Crystal record: NbNi (P21/m)

This crystal was modelled from MoNi (P21/m; itself a constructed crystal) by replacing Mo by Nb.

Method
Structure relaxed by PBEsol in a DFT program. Relaxed separately: the hybrid HSE06.

Computing times, on virtual CPUs of a shared AMD EPYC server
Method | k-points | One run
PBEsol | 15×9×8 | 41 s on 1 CPU
r2SCAN | 15×9×8 | 38 s on 1 CPU
HSE06 | 12×7×7 | 47 s on 4 CPUs
PBEsol+DMFT (w2dynamics) | 14×8×8 | not given
One run is the wall time to compute the 4-atom cell from scratch, at fixed geometry with those k-points, plus any analysis of its bands, orbitals and charges, which differs between methods. DMFT's k-points and times are for primitive cells, which can have fewer atoms, and one run covers its bands and all the iterations of its loop.

The properties listed below are for a state with no moment on Ni. The plasma energy is the unscreened one, from the bands' slopes on the Fermi surface, which was sampled on a fine grid of its own, and not on the k-mesh. It is not the plasmon's energy, which is shifted by transitions between bands. Among metals that have been measured, Drude fits to optical data mostly come within 10% of such values for simple and noble metals. They are up to about 40% lower for transition metals and their compounds, and lower still for strongly correlated ones. The mean over directions is a root mean square. The resistivity is only the part that phonons cause in a perfect, ordered crystal, by the Boltzmann equation with harmonic phonons and no thermal expansion. In tests, half of 74 compounds measured 1.1 to 2 times r2SCAN's value, or 1.2 to 2.1 times PBEsol's, in part from their defects. A quarter measured more, carbides often several times as much, and a few about a third less than was computed. With a mean free path under about 3 nm a real metal's resistivity begins to saturate. That is left out, and may be why PBEsol puts titanium's and vanadium's about 25% high. The mean over directions is the inverse of the mean conductivity, and is near a polycrystal's value. HSE06 tends to make a metal's bands too wide and its moments too large, so a GGA is often nearer to measurement.

Structure
The crystal is monoclinic (P21/m). Its primitive cell in extended XYZ format, in Å:
4
Lattice="2.6941 0 0.0463 0 4.3349 0 -0.4629 0 4.7301" pbc="T T T"
Ni 0.972 1.084 3.975
Ni 1.259 3.251 0.801
Nb 0.08 1.084 1.47
Nb 2.151 3.251 3.306

Properties
Property | Method and value
Formation energy (eV/atom) | PBEsol gives −0.182, HSE06 gives −0.098
Volume per atom (Å³) | PBEsol gives 13.83, HSE06 gives 13.97
Resistivity from phonons at 300 K (mean over directions), in μΩ cm | PBEsol gives 28.0
Drude plasma energy (mean over directions), in eV | PBEsol gives 5.27

It has no band gap in PBEsol, and the states at the Fermi level are mainly Nb d and Ni d. It has none in HSE06 either. Dynamical mean-field theory (PBEsol+DMFT in w2dynamics; U = 3 eV and J = 0.48 eV on Nb d; U = 8.5 eV and J = 0.93 eV on Ni d) describes the paramagnet at 600 K. Such results depend on U and J. The paramagnet is a Fermi liquid. It has a mass enhancement of 1.3 and no large unscreened d moment.

Stability
At 0 K, PBEsol finds no imaginary vibration in a supercell of 180 atoms.